Relaxed surfaces of FeB2 (Pnma)

Miller indices refer to the conventional cell with roughly a = 4.8 Å, b = 4.8 Å, c = 3.7 Å. A slab's termination, or an adsorbate's site, needn't be the most stable one. Unless it was free, the lattice is the bulk crystal's, which may come from another functional.

A (100) slab (24 B and 12 Fe atoms), relaxed in PBEsol:
36
Lattice="3.7013 0 0 0 4.7717 0 0 0 27.6288" pbc="T T F"
B 0.448 2.749 7.267
B 0.448 4.409 7.267
Fe 2.297 3.579 7.758
Fe 1.378 1.193 7.996
B 3.237 0.349 8.584
B 3.237 2.037 8.584
B 1.465 2.711 9.478
B 1.465 4.446 9.478
Fe 3.25 3.579 10.137
Fe 0.459 1.193 10.331
B 2.257 0.329 11.013
B 2.257 2.057 11.013
B 0.401 2.712 11.841
B 0.401 4.446 11.841
Fe 2.312 3.579 12.523
Fe 1.392 1.193 12.719
B 3.304 0.326 13.398
B 3.304 2.06 13.398
B 1.453 2.712 14.23
B 1.453 4.446 14.23
Fe 3.242 3.579 14.91
Fe 0.462 1.193 15.106
B 2.252 0.326 15.788
B 2.252 2.06 15.788
B 0.406 2.715 16.615
B 0.406 4.443 16.615
Fe 2.31 3.579 17.298
Fe 1.4 1.193 17.492
B 3.315 0.326 18.151
B 3.315 2.06 18.151
B 1.386 2.735 19.045
B 1.386 4.423 19.045
Fe 3.229 3.579 19.633
Fe 0.447 1.193 19.871
B 2.298 0.363 20.362
B 2.298 2.023 20.362

A (210) slab (40 B and 20 Fe atoms), relaxed in PBEsol:
60
Lattice="3.7013 0 0 0 10.6708 0 0 0 23.7769" pbc="T T F"
Fe 1.362 2.099 7.306
Fe 0.488 7.434 7.306
B 0.425 3.786 7.401
B 1.425 9.122 7.401
B 3.134 0.91 7.516
B 2.418 6.245 7.516
B 1.454 0.116 7.715
B 0.397 5.452 7.715
Fe 2.282 4.353 8.035
Fe 3.27 9.688 8.035
B 3.188 2.507 8.066
B 2.364 7.842 8.066
B 1.457 2.768 9.211
B 0.394 8.104 9.211
Fe 0.447 1.016 9.331
Fe 1.404 6.351 9.331
B 3.309 5.29 9.518
B 2.243 10.625 9.518
B 1.462 4.326 9.987
B 0.389 9.662 9.987
Fe 3.24 3.254 10.187
Fe 2.311 8.589 10.187
B 2.249 1.492 10.312
B 3.302 6.827 10.312
B 0.395 1.705 11.331
B 1.455 7.041 11.331
Fe 0.46 5.288 11.449
Fe 1.39 10.623 11.449
B 2.251 4.212 11.664
B 3.3 9.548 11.664
B 0.401 3.255 12.113
B 1.45 8.59 12.113
Fe 2.311 2.179 12.328
Fe 3.241 7.515 12.328
B 3.306 0.427 12.446
B 2.246 5.762 12.446
B 1.452 0.64 13.464
B 0.399 5.976 13.464
Fe 1.39 4.213 13.59
Fe 0.461 9.549 13.59
B 3.312 3.141 13.79
B 2.24 8.477 13.79
B 1.458 2.177 14.259
B 0.392 7.513 14.259
Fe 3.255 1.116 14.446
Fe 2.297 6.451 14.446
B 3.308 4.699 14.566
B 2.244 10.034 14.566
Fe 0.431 3.115 15.742
B 1.337 4.961 15.711
Fe 1.42 8.45 15.742
B 0.513 10.296 15.711
B 2.247 2.015 16.062
B 3.305 7.351 16.062
B 0.568 1.222 16.261
B 1.283 6.558 16.261
B 2.276 3.681 16.376
B 3.276 9.016 16.376
Fe 2.339 0.033 16.471
Fe 3.213 5.368 16.471

A (110) slab (32 B and 16 Fe atoms), relaxed in PBEsol:
48
Lattice="3.7013 0 0 0 6.7497 0 0 0 27.0022" pbc="T T F"
B 1.452 1.929 7.551
Fe 3.303 2.641 7.597
B 1.484 3.721 7.563
B 3.118 4.592 7.622
Fe 1.378 5.774 7.729
B 0.356 0.734 8.106
B 3.254 5.972 8.624
Fe 2.308 0.94 9.195
B 2.276 3.077 9.247
B 0.354 2.004 9.389
Fe 0.458 4.155 9.377
B 1.47 5.847 9.779
B 2.239 4.295 10.463
B 3.283 1.355 10.925
Fe 3.243 5.985 10.894
B 1.457 0.314 11.024
Fe 1.388 2.46 11.048
B 0.398 4.159 11.49
B 3.303 2.596 12.138
Fe 2.31 4.29 12.59
B 2.252 6.432 12.588
Fe 0.46 0.772 12.727
B 0.396 5.381 12.719
B 1.451 2.467 13.185
B 2.251 0.906 13.817
Fe 3.241 2.602 14.275
B 3.305 4.742 14.283
B 1.449 3.691 14.414
Fe 1.392 5.833 14.412
B 0.398 0.778 14.864
B 3.303 5.964 15.512
Fe 2.313 0.913 15.955
B 2.244 3.059 15.978
B 0.418 2.019 16.077
Fe 0.458 4.138 16.108
B 1.463 5.828 16.539
B 2.232 4.276 17.224
B 3.347 1.369 17.613
Fe 3.244 5.968 17.625
B 1.426 0.296 17.755
Fe 1.394 2.433 17.807
B 0.447 4.151 18.378
B 3.345 2.639 18.897
Fe 2.323 4.349 19.273
Fe 0.398 0.733 19.405
B 0.583 5.531 19.381
B 2.217 6.402 19.439
B 2.249 1.445 19.451

A (101) slab (32 B and 16 Fe atoms), relaxed in PBEsol:
48
Lattice="4.7717 0 0 0 6.0406 0 0 0 25.5184" pbc="T T F"
B 0.261 4.889 7.319
B 2.125 4.889 7.319
Fe 3.579 0.138 7.927
B 0.328 1.509 7.936
B 2.058 1.509 7.936
Fe 1.193 3.374 8.125
Fe 3.579 2.56 8.658
Fe 1.193 5.861 8.828
B 2.714 4.485 9.009
B 4.443 4.485 9.009
B 2.717 0.982 9.696
B 4.441 0.982 9.696
B 0.331 2.738 9.989
B 2.055 2.738 9.989
B 0.321 5.277 10.625
B 2.065 5.277 10.625
Fe 3.579 3.965 10.85
Fe 1.193 1.112 11.021
Fe 3.579 0.387 11.598
Fe 1.193 3.572 11.725
B 2.712 2.271 11.965
B 4.445 2.271 11.965
B 2.711 4.799 12.586
B 4.446 4.799 12.586
B 0.325 0.479 12.933
B 2.061 0.479 12.933
B 0.327 3.007 13.554
B 2.059 3.007 13.554
Fe 3.579 1.705 13.793
Fe 1.193 4.89 13.92
Fe 3.579 4.165 14.498
Fe 1.193 1.312 14.669
B 2.707 0 14.893
B 4.45 0 14.893
B 2.717 2.539 15.529
B 4.44 2.539 15.529
B 0.331 4.296 15.822
B 2.055 4.296 15.822
B 0.328 0.792 16.509
B 2.058 0.792 16.509
Fe 3.579 5.457 16.69
Fe 1.193 2.717 16.861
Fe 3.579 1.903 17.394
B 2.714 3.769 17.583
B 4.444 3.769 17.583
Fe 1.193 5.139 17.591
B 2.647 0.388 18.199
B 4.511 0.388 18.199
